Relaxed structures: P4mm BaTiO3(100) on I41/amd ZrSiO4(100)

5 cells of BaTiO3(100) on 2 of ZrSiO4(100), with [012] along [01-1]; the film is strained by +3.6% and −4.9% in the plane and +1.8% along its normal. The learned potential PET-MAD placed the film on the substrate, for up to three pairs of terminations. DFT then relaxed up to 6 Å on each side of the interface, with the rest of the substrate held and the rest of the film rigid, and the same atoms of each slab alone.

The interface (25 Ba, 171 O, 24 Si, 25 Ti and 24 Zr atoms), relaxed in r2SCAN+rVV10:
269
Lattice="5.9897 6.6055 0 -5.9897 6.6055 0 0 0 51.84" pbc="T T F"
O -1.24 3.301 6.593
O -0.259 6.604 6.592
O 5.731 6.604 6.592
O -1.24 9.906 6.593
O 1.107 2.111 7.636
O 1.106 4.492 7.635
O -2.604 5.413 7.635
O 3.385 5.413 7.635
O -2.603 7.793 7.637
O 3.387 7.793 7.637
O 1.107 8.716 7.636
O 1.106 11.097 7.635
Si -0.032 3.301 7.651
Si -1.465 6.603 7.651
Si 4.524 6.603 7.651
Si -0.032 9.906 7.651
Zr -2.924 3.301 7.813
Zr -4.564 6.603 7.811
Zr 1.425 6.603 7.811
Zr -2.924 9.906 7.813
O -1.009 3.302 8.999
O -0.487 6.604 8.999
O 5.503 6.604 8.999
O -1.009 9.907 8.999
O 2.592 3.302 9.849
O -4.091 6.604 9.849
O 1.899 6.604 9.849
O 2.592 9.908 9.849
O 0.436 2.082 11.07
Zr -1.477 3.303 11.062
Si 1.505 3.302 11.066
O 0.436 4.522 11.07
O -1.933 5.385 11.071
O 4.056 5.385 11.071
Si -3.003 6.604 11.066
Zr -0.019 6.605 11.062
Si 2.987 6.604 11.066
Zr 5.97 6.605 11.062
O -1.935 7.826 11.069
O 4.055 7.825 11.069
O 0.436 8.687 11.07
Zr -1.478 9.908 11.062
Si 1.505 9.907 11.066
O 0.436 11.127 11.07
O 2.571 3.303 12.284
O -4.068 6.606 12.284
O 1.922 6.606 12.284
O 2.57 9.908 12.284
O -1.073 3.303 13.151
O -0.424 6.606 13.151
O 5.565 6.606 13.151
O -1.073 9.908 13.151
O 1.073 2.085 14.369
Zr -2.995 3.303 14.369
Si 0 3.303 14.369
Zr 2.995 3.303 14.369
O 1.073 4.521 14.369
O -2.57 5.387 14.369
O 3.419 5.387 14.369
Zr -4.492 6.606 14.369
Si -1.497 6.606 14.369
Zr 1.497 6.606 14.369
Si 4.492 6.606 14.369
O -2.571 7.824 14.369
O 3.419 7.824 14.369
O 1.073 8.69 14.369
Si 0 9.908 14.369
O 1.073 11.126 14.369
O -1.073 3.303 15.587
O -0.424 6.606 15.587
O 5.565 6.606 15.587
O -1.073 9.908 15.587
O 2.571 3.303 16.454
O -4.068 6.606 16.454
O 1.922 6.606 16.454
O 2.57 9.908 16.454
Zr 0 0 17.672
O 0.424 2.085 17.672
Zr -1.497 3.303 17.672
Si 1.497 3.303 17.672
O 0.424 4.521 17.672
O -1.922 5.387 17.672
O 4.068 5.387 17.672
Si -2.995 6.606 17.672
Zr 0 6.606 17.672
Si 2.995 6.606 17.672
O -1.922 7.824 17.672
O 4.068 7.824 17.672
O 0.424 8.69 17.672
Zr -1.497 9.908 17.672
Si 1.497 9.908 17.672
O 0.424 11.126 17.672
O 2.571 3.303 18.89
O -4.068 6.606 18.89
O 1.922 6.606 18.89
O 2.57 9.908 18.89
O -1.073 3.303 19.756
O -0.424 6.606 19.756
O 5.565 6.606 19.756
O -1.073 9.908 19.756
O 1.072 2.084 20.924
Zr -4.492 6.611 20.94
O -2.567 7.823 20.931
Zr -2.99 3.297 20.959
Si -0.003 3.297 20.985
O 1.057 4.529 20.987
O -2.552 5.382 20.99
O 3.436 5.383 20.991
Si -1.49 6.612 20.983
Zr 1.497 6.612 20.972
Si 4.5 6.609 20.984
O 3.423 7.821 20.955
O 1.065 8.693 20.959
Zr -2.999 9.901 20.966
Si -0.016 9.905 20.988
O 1.052 11.132 20.988
O -1.041 3.235 22.234
O 5.58 6.646 22.207
O -0.437 6.665 22.223
O -1.1 9.878 22.206
O 2.495 3.206 23.019
O 1.97 6.61 23.027
O -4.032 6.722 22.983
O 2.537 9.884 22.987
O -1.887 5.383 24.189
Si -3.019 6.546 24.233
Si 3.04 6.611 24.246
Si 1.448 9.913 24.181
O 0.366 11.114 24.228
Zr -1.505 3.303 24.346
Si 1.524 3.353 24.316
O 0.382 4.51 24.266
O 4.161 5.438 24.331
Zr -5.912 6.608 24.285
Zr 0.006 6.613 24.338
O 4.098 7.84 24.299
O 0.404 8.681 24.29
Zr -1.563 9.907 24.337
O -1.969 7.765 24.587
O 0.477 2.119 24.664
O 2.577 10.022 25.328
O 2.677 3.508 25.396
O -4.125 6.381 25.361
O 1.899 6.518 25.391
O -0.331 6.762 26.547
O -1.115 9.96 26.481
O -1.284 2.987 26.598
O 5.715 6.834 26.722
Ti 0.402 2.045 27.092
Ti -2.142 7.091 27.09
Ti 1.635 5.924 27.218
O -3.792 8.165 27.195
Ti 2.756 9.949 27.226
Ti -0.706 11.55 27.243
O 0.993 4.248 27.271
O -2.558 5.416 27.331
O 3.409 5.52 27.352
O 2.25 8.261 27.394
O 1.074 10.848 27.364
O 0.253 2.095 28.916
O -1.885 7.457 28.913
Ba 2.824 3.383 29.014
O 1.474 6.203 29.146
Ba 0.365 8.743 29.068
O -0.788 11.435 29.12
O -3.081 3.47 29.229
Ba -0.787 4.726 29.152
Ba -4.366 6.101 29.203
Ba 3.951 7.392 29.179
O -3.759 8.196 31.036
O 1.039 4.215 31.14
O 3.421 5.538 31.111
O -0.186 6.867 31.148
O 1.022 10.809 31.126
O -0.16 0.292 31.179
Ti 0.379 2.033 31.244
O -1.334 2.879 31.162
O -2.578 5.614 31.162
Ti 1.579 5.974 31.164
Ti -1.991 7.325 31.232
O 2.209 8.189 31.172
O -1.386 9.523 31.155
Ti 2.771 9.919 31.161
Ti -0.819 11.253 31.203
O 0.406 2.164 33.107
O 1.604 6.127 33.107
O -1.99 7.448 33.107
O 2.802 10.09 33.107
O -0.792 11.411 33.107
Ba 2.785 3.412 33.223
Ba -0.809 4.733 33.223
Ba -4.402 6.054 33.223
Ba 3.983 7.375 33.223
Ba 0.389 8.697 33.223
O -1.363 2.877 35.148
O 3.429 5.519 35.148
O -0.165 6.84 35.148
O -3.759 8.161 35.148
O 1.033 10.803 35.148
O -0.177 0.28 35.204
O 1.021 4.244 35.204
O -2.573 5.565 35.204
O 2.219 8.207 35.204
O -1.375 9.528 35.204
Ti 0.382 2.009 35.312
Ti 1.58 5.972 35.312
Ti -2.014 7.293 35.312
Ti 2.778 9.935 35.312
Ti -0.816 11.256 35.312
O 0.406 2.164 37.153
O 1.604 6.127 37.153
O -1.99 7.448 37.153
O 2.802 10.09 37.153
O -0.792 11.411 37.153
Ba 2.785 3.412 37.269
Ba -0.809 4.733 37.269
Ba -4.402 6.054 37.269
Ba 3.983 7.375 37.269
Ba 0.389 8.697 37.269
O -1.363 2.877 39.194
O 3.429 5.519 39.194
O -0.165 6.84 39.194
O -3.759 8.161 39.194
O 1.033 10.803 39.194
O -0.177 0.28 39.25
O 1.021 4.244 39.25
O -2.573 5.565 39.25
O 2.219 8.207 39.25
O -1.375 9.528 39.25
Ti 0.382 2.009 39.358
Ti 1.58 5.972 39.358
Ti -2.014 7.293 39.358
Ti 2.778 9.935 39.358
Ti -0.816 11.256 39.358
O 0.4 2.143 41.253
Ba 2.786 3.397 41.276
Ba -0.807 4.718 41.276
Ba -4.401 6.039 41.276
O 1.598 6.106 41.253
O -1.995 7.428 41.253
Ba 3.984 7.36 41.276
Ba 0.391 8.681 41.276
O 2.796 10.07 41.253
O -0.798 11.391 41.253
O -1.371 2.846 43.294
O 3.42 5.488 43.294
O -0.173 6.809 43.294
O -3.767 8.13 43.294
O 1.025 10.773 43.294
O -0.178 0.226 43.356
Ti 0.382 2.011 43.377
O 1.02 4.189 43.356
O -2.574 5.51 43.356
Ti 1.58 5.974 43.377
Ti -2.014 7.295 43.377
O 2.218 8.152 43.356
O -1.376 9.473 43.356
Ti 2.778 9.938 43.377
Ti -0.816 11.259 43.377
Ba 2.791 3.377 45.243
Ba -0.803 4.699 45.243
Ba -4.397 6.02 45.243
Ba 3.989 7.341 45.243
Ba 0.395 8.662 45.243
O 0.397 2.149 45.254
O 1.595 6.112 45.254
O -1.999 7.433 45.254
O 2.793 10.075 45.254
O -0.801 11.396 45.254

The strained slab of P4mm BaTiO3(100) alone (25 Ba, 75 O and 25 Ti atoms), relaxed in r2SCAN+rVV10:
125
Lattice="5.9897 6.6055 0 -5.9897 6.6055 0 0 0 32" pbc="T T F"
O -1.353 2.936 6.879
O 3.433 5.591 6.887
O -0.164 6.914 6.879
O -3.755 8.225 6.876
O 1.042 10.868 6.888
O -0.164 0.338 7.008
O 1.036 4.327 7.005
O -2.557 5.63 7.008
O 2.233 8.28 7.004
O -1.362 9.615 7.004
Ti 0.384 2.03 7.097
Ti 1.587 6.015 7.1
Ti -2.011 7.321 7.097
Ti 2.786 9.97 7.1
Ti -0.807 11.302 7.102
O 0.404 2.186 8.947
Ba 2.792 3.432 8.943
O -1.994 7.475 8.948
Ba 0.394 8.722 8.947
Ba -0.796 4.748 8.95
Ba -4.391 6.072 8.96
O 1.598 6.161 8.953
Ba 3.989 7.397 8.961
O 2.804 10.114 8.951
O -0.794 11.441 8.955
O -0.172 0.293 11.018
O -1.362 2.903 10.969
O 1.024 4.256 11.015
O 3.429 5.548 10.97
O -2.569 5.578 11.016
O -0.166 6.869 10.97
O -3.759 8.19 10.969
O 2.222 8.219 11.018
O -1.373 9.54 11.016
O 1.033 10.829 10.968
Ti 0.39 2.017 11.067
Ti 1.586 5.981 11.065
Ti -2.006 7.302 11.065
Ti 2.784 9.943 11.066
Ti -0.811 11.264 11.065
O 0.407 2.168 12.962
O 1.605 6.131 12.962
O -1.989 7.452 12.962
O 2.803 10.095 12.962
O -0.791 11.416 12.962
Ba 2.786 3.417 13.078
Ba -0.808 4.738 13.078
Ba -4.401 6.059 13.078
Ba 3.984 7.38 13.078
Ba 0.39 8.701 13.078
O -1.362 2.881 15.003
O 3.43 5.523 15.003
O -0.164 6.844 15.003
O -3.757 8.165 15.003
O 1.034 10.808 15.003
O -0.176 0.285 15.059
O 1.022 4.248 15.059
O -2.571 5.569 15.059
O 2.22 8.211 15.059
O -1.373 9.532 15.059
Ti 0.383 2.013 15.168
Ti 1.581 5.976 15.168
Ti -2.013 7.297 15.168
Ti 2.779 9.939 15.168
Ti -0.815 11.261 15.168
O 0.407 2.168 17.008
O 1.605 6.131 17.008
O -1.989 7.452 17.008
O 2.803 10.095 17.008
O -0.791 11.416 17.008
Ba 2.786 3.417 17.124
Ba -0.808 4.738 17.124
Ba -4.401 6.059 17.124
Ba 3.984 7.38 17.124
Ba 0.39 8.701 17.124
O -1.362 2.881 19.049
O 3.43 5.523 19.049
O -0.164 6.844 19.049
O -3.757 8.165 19.049
O 1.034 10.808 19.049
O -0.176 0.285 19.105
O 1.022 4.248 19.105
O -2.571 5.569 19.105
O 2.22 8.211 19.105
O -1.373 9.532 19.105
Ti 0.383 2.013 19.213
Ti 1.581 5.976 19.213
Ti -2.013 7.297 19.213
Ti 2.779 9.939 19.213
Ti -0.815 11.261 19.213
O 0.402 2.147 21.109
Ba 2.788 3.401 21.132
Ba -0.806 4.722 21.132
Ba -4.4 6.043 21.132
O 1.599 6.111 21.109
O -1.994 7.432 21.109
Ba 3.986 7.364 21.132
Ba 0.392 8.685 21.132
O 2.797 10.074 21.109
O -0.796 11.395 21.109
O -1.37 2.85 23.149
O 3.422 5.492 23.149
O -0.172 6.814 23.149
O -3.766 8.135 23.149
O 1.026 10.777 23.149
O -0.177 0.23 23.211
Ti 0.383 2.015 23.232
O 1.021 4.193 23.211
O -2.573 5.514 23.211
Ti 1.581 5.979 23.232
Ti -2.013 7.3 23.232
O 2.219 8.156 23.211
O -1.375 9.478 23.211
Ti 2.779 9.942 23.232
Ti -0.815 11.263 23.232
O 0.398 2.153 25.11
Ba 2.792 3.382 25.099
Ba -0.802 4.703 25.099
Ba -4.395 6.024 25.099
O 1.596 6.116 25.11
Ba 3.99 7.345 25.099
O -1.997 7.437 25.11
Ba 0.396 8.666 25.099
O 2.794 10.079 25.11
O -0.799 11.401 25.11

The interface (25 Ba, 171 O, 24 Si, 25 Ti and 24 Zr atoms), relaxed in r2SCAN+rVV10:
269
Lattice="5.9897 6.6055 0 -5.9897 6.6055 0 0 0 53.76" pbc="T T F"
O -1.24 3.301 7.163
O -0.259 6.604 7.161
O 5.731 6.604 7.161
O -1.24 9.906 7.163
O 1.107 2.111 8.205
Si -0.032 3.301 8.22
O 1.106 4.492 8.204
O -2.604 5.413 8.204
O 3.385 5.413 8.204
Si -1.465 6.603 8.22
Si 4.524 6.603 8.22
O -2.603 7.793 8.207
O 3.387 7.793 8.207
O 1.107 8.716 8.205
Si -0.032 9.906 8.22
O 1.106 11.097 8.204
Zr -2.924 3.301 8.382
Zr -4.564 6.603 8.381
Zr 1.425 6.603 8.381
Zr -2.924 9.906 8.382
O -1.009 3.302 9.569
O -0.487 6.604 9.568
O 5.503 6.604 9.568
O -1.009 9.907 9.569
O 2.592 3.302 10.418
O -4.091 6.604 10.419
O 1.899 6.604 10.419
O 2.592 9.908 10.418
O 0.436 2.082 11.639
Zr -1.477 3.303 11.632
Si 1.505 3.302 11.635
O 0.436 4.522 11.64
O -1.933 5.385 11.64
O 4.056 5.385 11.64
Si -3.003 6.604 11.635
Zr -0.019 6.605 11.632
Si 2.987 6.604 11.635
Zr 5.97 6.605 11.632
O -1.935 7.826 11.639
O 4.055 7.825 11.639
O 0.436 8.687 11.639
Zr -1.478 9.908 11.632
Si 1.505 9.907 11.635
O 0.436 11.127 11.64
O 2.571 3.303 12.854
O -4.068 6.606 12.854
O 1.922 6.606 12.854
O 2.57 9.908 12.854
O -1.073 3.303 13.72
O -0.424 6.606 13.72
O 5.565 6.606 13.72
O -1.073 9.908 13.72
O 1.073 2.085 14.938
Zr -2.995 3.303 14.938
Si 0 3.303 14.938
Zr 2.995 3.303 14.938
O 1.073 4.521 14.938
O -2.57 5.387 14.938
O 3.419 5.387 14.938
Zr -4.492 6.606 14.938
Si -1.497 6.606 14.938
Zr 1.497 6.606 14.938
Si 4.492 6.606 14.938
O -2.571 7.824 14.938
O 3.419 7.824 14.938
O 1.073 8.69 14.938
Si 0 9.908 14.938
O 1.073 11.126 14.938
O -1.073 3.303 16.156
O -0.424 6.606 16.156
O 5.565 6.606 16.156
O -1.073 9.908 16.156
O 2.571 3.303 17.023
O -4.068 6.606 17.023
O 1.922 6.606 17.023
O 2.57 9.908 17.023
Zr 0 0 18.241
O 0.424 2.085 18.241
Zr -1.497 3.303 18.241
Si 1.497 3.303 18.241
O 0.424 4.521 18.241
O -1.922 5.387 18.241
O 4.068 5.387 18.241
Si -2.995 6.606 18.241
Zr 0 6.606 18.241
Si 2.995 6.606 18.241
O -1.922 7.824 18.241
O 4.068 7.824 18.241
O 0.424 8.69 18.241
Zr -1.497 9.908 18.241
Si 1.497 9.908 18.241
O 0.424 11.126 18.241
O 2.571 3.303 19.459
O -4.068 6.606 19.459
O 1.922 6.606 19.459
O 2.57 9.908 19.459
O -1.073 3.303 20.326
O -0.424 6.606 20.326
O 5.565 6.606 20.326
O -1.073 9.908 20.326
O 1.076 2.089 21.54
Si 0.023 3.305 21.504
O 3.428 5.399 21.549
Si -1.522 6.609 21.504
Zr 1.533 6.614 21.502
O -2.574 7.826 21.535
O 3.428 7.83 21.545
O 1.062 8.689 21.546
Zr 2.957 9.906 21.499
O 1.061 11.12 21.546
O 1.066 4.539 21.557
O -2.565 5.375 21.554
Zr -4.516 6.606 21.606
Si 4.524 6.61 21.586
Zr -2.973 9.913 21.608
Si -0.033 9.909 21.585
O -1.081 3.291 22.714
O -0.422 6.627 22.718
O 5.569 6.62 22.823
O -1.082 9.903 22.82
O 1.959 6.574 23.595
O 2.524 9.958 23.587
O 2.493 3.254 23.672
O -3.989 6.669 23.66
Zr -1.54 3.317 24.652
Zr 0.032 6.614 24.663
Si 1.478 3.325 24.923
O 0.352 4.518 24.869
O -1.857 5.409 24.867
Si -2.986 6.598 24.917
Si 2.922 6.613 24.912
O 3.977 7.855 24.929
O 0.502 8.683 24.92
Si 1.557 9.924 24.903
O 0.314 2.158 25.088
O 4.021 5.414 25.121
O -1.827 7.766 25.099
O 0.455 11.121 25.11
Zr 5.954 6.638 25.228
Zr -1.477 9.893 25.222
O 1.731 6.552 26.032
O 2.748 9.989 26.02
O -4.021 6.572 26.143
O 2.502 3.342 26.157
O 5.546 6.794 27.148
O -1.079 9.77 27.143
Ba 3.343 5.478 28.035
Ba -3.704 8.214 28.15
Ba 1.129 10.978 28.055
Ba -1.417 2.794 28.162
Ba -0.077 6.997 28.25
O 0.82 4.38 28.432
O -2.342 5.619 28.444
O 2.234 8.332 28.444
O 2.904 3.721 30.117
O -4.365 6.37 30.139
O 0.465 2.314 30.204
Ti 0.999 4.138 30.2
Ti -2.554 5.468 30.231
O 4.131 7.643 30.193
O -1.908 7.838 30.198
Ti 2.232 8.164 30.228
O 0.43 9.086 30.215
O -0.744 11.669 30.188
O -3.107 3.722 30.291
O 1.635 6.406 30.28
Ti -0.178 0.207 30.492
O -0.72 5.01 30.481
Ti -1.347 9.557 30.501
O -0.146 0.298 32.295
Ba -1.368 2.954 32.309
O 1.087 4.257 32.341
Ba 3.345 5.614 32.297
O -2.59 5.688 32.346
Ba -0.142 6.871 32.315
Ba -3.752 8.211 32.302
O 2.252 8.287 32.348
O -1.371 9.631 32.311
Ba 1.109 10.819 32.319
O 0.462 2.417 34.331
O -3.132 3.738 34.331
O 2.87 3.693 34.275
O -0.724 5.014 34.275
O -4.318 6.335 34.275
O 1.66 6.38 34.331
O -1.934 7.702 34.331
O 4.068 7.656 34.275
O 0.474 8.977 34.275
O -0.736 11.665 34.331
Ti 1.021 4.146 34.439
Ti -2.573 5.467 34.439
Ti 5.813 6.788 34.439
Ti 2.219 8.109 34.439
Ti -1.375 9.43 34.439
O -0.153 0.337 36.279
O 1.045 4.301 36.279
O -2.549 5.622 36.279
O 2.243 8.264 36.279
O -1.351 9.585 36.279
Ba -1.368 2.907 36.396
Ba 3.424 5.549 36.396
Ba -0.17 6.87 36.396
Ba -3.764 8.191 36.396
Ba 1.028 10.834 36.396
O 2.87 3.693 38.321
O -0.724 5.014 38.321
O -4.318 6.335 38.321
O 4.068 7.656 38.321
O 0.474 8.977 38.321
O 0.462 2.417 38.377
O -3.132 3.738 38.377
O 1.66 6.38 38.377
O -1.934 7.702 38.377
O -0.736 11.665 38.377
Ti 1.021 4.146 38.485
Ti -2.573 5.467 38.485
Ti 5.813 6.788 38.485
Ti 2.219 8.109 38.485
Ti -1.375 9.43 38.485
O -0.153 0.337 40.325
O 1.045 4.301 40.325
O -2.549 5.622 40.325
O 2.243 8.264 40.325
O -1.351 9.585 40.325
Ba -1.368 2.907 40.442
Ba 3.424 5.549 40.442
Ba -0.17 6.87 40.442
Ba -3.764 8.191 40.442
Ba 1.028 10.834 40.442
O 0.47 2.418 42.405
O -3.123 3.739 42.405
O 2.871 3.686 42.378
Ti 1.017 4.147 42.439
O -0.723 5.007 42.378
Ti -2.577 5.468 42.439
O -4.317 6.328 42.378
O 1.669 6.381 42.405
Ti 5.809 6.789 42.439
O 4.069 7.649 42.378
O -1.925 7.702 42.405
Ti 2.215 8.11 42.439
O 0.475 8.971 42.378
Ti -1.379 9.431 42.439
O -0.727 11.666 42.405
O -0.153 0.333 44.395
O 1.045 4.296 44.395
O -2.549 5.618 44.395
O 2.243 8.26 44.395
O -1.351 9.581 44.395
Ba -1.366 2.902 44.487
Ba 3.425 5.544 44.487
Ba -0.168 6.865 44.487
Ba -3.762 8.186 44.487
Ba 1.029 10.828 44.487
Ti 1.019 4.131 46.318
Ti -2.574 5.452 46.318
Ti 5.811 6.773 46.318
Ti 2.217 8.094 46.318
Ti -1.377 9.415 46.318
O 0.479 2.466 46.379
O -3.115 3.787 46.379
O 1.676 6.429 46.379
O -1.917 7.75 46.379
O -0.719 11.714 46.379
O 2.879 3.718 46.483
O -0.715 5.039 46.483
O -4.309 6.36 46.483
O 4.077 7.681 46.483
O 0.483 9.002 46.483

The strained slab of P4mm BaTiO3(100) alone (25 Ba, 75 O and 25 Ti atoms), relaxed in r2SCAN+rVV10:
125
Lattice="5.9897 6.6055 0 -5.9897 6.6055 0 0 0 32" pbc="T T F"
O -0.185 0.411 6.952
Ba -1.379 2.945 6.969
O 1.013 4.375 6.952
Ba 3.413 5.587 6.969
O -2.581 5.696 6.952
Ba -0.181 6.908 6.969
Ba -3.775 8.229 6.969
O 2.211 8.338 6.952
O -1.383 9.659 6.952
Ba 1.017 10.872 6.969
Ti -0.197 0.254 8.883
O 0.44 2.444 8.86
O 2.842 3.748 8.889
O -3.154 3.766 8.86
Ti 1.001 4.217 8.883
O -0.752 5.069 8.889
Ti -2.593 5.538 8.883
O -4.346 6.39 8.889
O 1.638 6.408 8.86
O -1.956 7.729 8.86
O 4.04 7.711 8.889
Ti 2.199 8.18 8.882
O 0.446 9.032 8.889
Ti -1.395 9.501 8.882
O -0.758 11.692 8.86
O -0.181 0.39 10.891
Ba -1.387 2.969 10.917
O 1.017 4.354 10.892
Ba 3.405 5.611 10.917
O -2.577 5.675 10.891
Ba -0.189 6.933 10.917
Ba -3.783 8.254 10.917
O 2.215 8.317 10.892
O -1.379 9.638 10.892
Ba 1.009 10.896 10.917
O 2.843 3.735 12.846
O -0.751 5.056 12.846
O -4.345 6.377 12.846
O 4.04 7.698 12.846
O 0.447 9.019 12.846
O 0.435 2.46 12.903
O -3.159 3.781 12.903
O 1.633 6.423 12.903
O -1.961 7.744 12.903
O -0.763 11.707 12.903
Ti -0.204 0.225 13.011
Ti 0.994 4.188 13.011
Ti -2.6 5.509 13.011
Ti 2.192 8.151 13.011
Ti -1.402 9.472 13.011
O -0.18 0.38 14.851
O 1.018 4.343 14.851
O -2.576 5.664 14.851
O 2.216 8.306 14.851
O -1.378 9.627 14.851
Ba -1.395 2.949 14.967
Ba 3.397 5.592 14.967
Ba -0.197 6.913 14.967
Ba -3.791 8.234 14.967
Ba 1.001 10.876 14.967
O 0.435 2.46 16.948
O 2.843 3.735 16.892
O -3.159 3.781 16.948
O -0.751 5.056 16.892
O -4.345 6.377 16.892
O 1.633 6.423 16.948
O -1.961 7.744 16.948
O 4.04 7.698 16.892
O 0.447 9.019 16.892
O -0.763 11.707 16.948
Ti -0.204 0.225 17.057
Ti 0.994 4.188 17.057
Ti -2.6 5.509 17.057
Ti 2.192 8.151 17.057
Ti -1.402 9.472 17.057
O -0.18 0.38 18.897
O 1.018 4.343 18.897
O -2.576 5.664 18.897
O 2.216 8.306 18.897
O -1.378 9.627 18.897
Ba -1.395 2.949 19.013
Ba 3.397 5.592 19.013
Ba -0.197 6.913 19.013
Ba -3.791 8.234 19.013
Ba 1.001 10.876 19.013
O 2.844 3.729 20.949
O -0.75 5.05 20.949
O -4.344 6.371 20.949
O 4.042 7.692 20.949
O 0.448 9.013 20.949
O 0.443 2.46 20.976
O -3.151 3.781 20.976
Ti 0.99 4.189 21.011
Ti -2.604 5.51 21.011
O 1.641 6.424 20.976
Ti 5.782 6.831 21.011
O -1.952 7.745 20.976
Ti 2.188 8.152 21.011
Ti -1.406 9.474 21.011
O -0.755 11.708 20.976
O -0.18 0.376 22.967
O 1.018 4.339 22.967
O -2.576 5.66 22.967
O 2.216 8.302 22.967
O -1.378 9.623 22.967
Ba -1.393 2.944 23.059
Ba 3.398 5.587 23.059
Ba -0.196 6.908 23.059
Ba -3.789 8.229 23.059
Ba 1.002 10.871 23.059
Ti 0.992 4.173 24.889
Ti -2.602 5.494 24.889
Ti 5.784 6.815 24.889
Ti 2.19 8.136 24.889
Ti -1.404 9.457 24.889
O 0.451 2.508 24.95
O -3.143 3.829 24.95
O 1.649 6.472 24.95
O -1.945 7.793 24.95
O -0.747 11.756 24.95
O 2.851 3.76 25.054
O -0.742 5.081 25.054
O -4.336 6.402 25.054
O 4.049 7.723 25.054
O 0.456 9.044 25.054
